Relaxed surfaces of SiGeO4 (P2/c)

Miller indices refer to the conventional cell with roughly a = 4.2 Å, b = 5.2 Å, c = 4.6 Å, beta = 90.3°. A slab's termination, or an adsorbate's site, needn't be the most stable one. Unless it was free, the lattice is the bulk crystal's, which may come from another functional.

A (021) slab (10 Ge, 40 O and 10 Si atoms), relaxed in r2SCAN:
60
Lattice="4.1979 0 0 -0.2012 10.5888 0 0 0 24.5325" pbc="T T F"
O 1.154 1.629 6.849
O 1.478 9.506 6.786
O 0.779 6.77 6.9
O 0.444 4.204 7.01
Ge 2.189 0.409 7.677
Si 0.376 2.752 7.747
Si -0.082 5.624 7.766
Ge 1.647 8.059 7.778
O 3.226 1.939 8.3
O 2.805 4.76 8.294
O 3.054 7.183 8.467
O 3.213 9.943 8.456
O 1.116 3.117 9.244
O 1.238 0.533 9.281
O 0.676 5.906 9.281
O 0.785 8.486 9.349
Ge 2 4.702 9.846
Si -0.139 9.946 9.882
Si 3.98 7.207 10.102
Ge 2.13 1.859 10.207
O 3.094 3.34 10.728
O 3.091 8.611 10.654
O 3.315 0.584 10.792
O 2.942 5.994 10.793
O 1.006 4.593 11.498
O 0.919 7.257 11.505
O 0.749 10.014 11.476
O 0.913 2 11.636
Ge 1.93 8.707 12.097
Si 4.116 3.399 12.162
Si 4.179 0.628 12.371
Ge 1.966 5.909 12.435
O 3.184 2.027 12.897
O 2.977 7.36 13.028
O 2.89 10.023 13.035
O 3.147 4.602 13.056
O 0.783 3.443 13.74
O 0.954 8.622 13.739
O 1.004 0.688 13.805
O 0.805 6.005 13.878
Ge 1.968 2.168 14.326
Si -0.084 7.409 14.43
Si 4.035 4.67 14.651
Ge 1.896 9.914 14.686
O 3.111 6.13 15.184
O 2.981 0.911 15.288
O 2.859 3.494 15.251
O 3.22 8.71 15.251
O 0.684 4.673 16.077
O 0.842 7.433 16.065
O 0.872 2.088 16.233
O 1.091 9.857 16.238
Si 3.721 1.275 16.785
Ge 2.249 6.557 16.755
Si 3.978 8.992 16.766
Ge 1.909 3.619 16.856
O 3.452 10.412 17.522
O 3.117 7.846 17.632
O 2.943 2.399 17.683
O 2.418 5.11 17.747

A (011) slab (6 Ge, 24 O and 6 Si atoms), relaxed in r2SCAN:
36
Lattice="4.1979 0 0 -0.1006 6.9392 0 0 0 24.0108" pbc="T T F"
O 0.687 0.839 6.666
O 2.893 5.471 7.231
Si 3.791 6.773 7.486
O 1.272 3.527 7.57
Ge 1.468 1.86 7.959
O 2.922 0.925 8.217
Ge 2.163 4.638 8.708
O 0.586 6.338 8.753
O 3.194 3.322 9.255
O 0.771 1.674 9.638
Si 4.151 0.158 10.126
O 2.899 5.817 10.122
O 1.038 4.221 10.333
Si 4.085 2.913 10.595
O 3.149 1.341 10.933
O 0.929 6.737 11.349
Ge 1.973 5.12 11.626
O 3.176 3.732 11.885
O 0.821 2.414 12.125
Ge 2.024 1.026 12.385
O 2.967 6.348 12.662
O 0.848 4.805 13.078
Si 4.11 3.232 13.416
O 2.959 1.925 13.677
O 1.097 0.328 13.889
Si 4.044 5.987 13.885
O 3.226 4.472 14.373
O 0.803 2.824 14.756
Ge 1.834 1.508 15.302
O 3.31 6.747 15.258
O 1.075 5.221 15.793
Ge 2.528 4.286 16.052
O 2.725 2.619 16.441
Si 0.105 6.311 16.524
O 1.103 0.675 16.78
O 3.309 5.307 17.345

A (001) slab (6 Ge, 24 O and 6 Si atoms), relaxed in r2SCAN:
36
Lattice="4.1979 0 0 0 5.1797 0 0 0 27.0996" pbc="T T F"
O 2.923 4.335 6.827
O 3.552 1.597 6.856
Ge 2.679 2.871 7.702
Si 3.718 0.263 7.755
O 1.32 2.026 8.399
O 0.74 4.636 8.483
O 3.06 0.45 9.304
O 3.271 3.101 9.399
Ge 2.014 1.787 10.085
Si 0.005 4.416 10.066
O 1.109 3.285 10.812
O 0.833 0.605 10.869
O 3.225 4.603 11.578
O 3.024 1.94 11.665
Si 4.098 0.771 12.392
Ge 2.049 3.437 12.408
O 0.985 1.959 13.12
O 0.849 4.627 13.216
O 3.147 0.553 13.884
O 3.012 3.221 13.979
Ge 1.947 1.743 14.691
Si 4.096 4.409 14.708
O 0.972 3.239 15.434
O 0.771 0.577 15.522
O 3.163 4.574 16.231
O 2.888 1.895 16.288
Si 3.992 0.764 17.033
Ge 1.983 3.392 17.015
O 0.726 2.079 17.7
O 0.936 4.729 17.795
O 3.256 0.544 18.616
O 2.676 3.153 18.701
Si 0.279 4.917 19.344
Ge 1.318 2.308 19.398
O 0.445 3.583 20.243
O 1.073 0.845 20.272

A (110) slab (8 Ge, 32 O and 8 Si atoms), relaxed in r2SCAN:
48
Lattice="4.6188 0 0 0.0915 6.6666 0 0 0 26.2016" pbc="T T F"
O 1.537 1.522 6.643
O 0.995 4.662 6.591
Ge 1.452 6.401 7.249
Si 1.025 3.076 7.252
O 4.137 2.642 7.628
O 3.033 5.908 7.734
O 1.918 3.418 8.648
O 0.372 0.124 8.732
Ge 3.499 2.68 9.281
Si 3.568 6.068 9.326
O 2.651 1.033 9.465
O 4.284 4.475 9.461
O 0.428 2.189 10.221
O 2.058 5.633 10.196
Si 1.171 0.601 10.332
Ge 1.187 3.98 10.385
O 4.371 6.524 10.904
O 2.745 3.197 11.019
O 1.875 0.83 11.917
O 0.344 4.175 12.026
Ge 3.423 0.04 12.56
Si 3.461 3.424 12.609
O 4.182 1.822 12.72
O 2.657 5.05 12.73
O 1.962 2.999 13.472
O 0.437 6.227 13.481
Ge 1.104 1.343 13.642
Si 1.158 4.625 13.592
O 4.275 3.874 14.175
O 2.652 0.553 14.285
O 1.874 4.852 15.183
O 0.248 1.525 15.297
Ge 3.432 4.069 15.816
Si 3.356 0.781 15.87
O 2.561 2.416 16.006
O 4.191 5.86 15.98
O 1.876 0.35 16.737
O 0.335 3.574 16.741
Si 1.051 1.981 16.876
Ge 1.12 5.369 16.92
O 4.156 1.258 17.47
O 2.701 4.631 17.554
O 1.586 2.141 18.468
O 0.482 5.407 18.574
Si 3.594 4.973 18.95
Ge 3.167 1.648 18.952
O 3.624 3.387 19.611
O 3.082 6.527 19.559
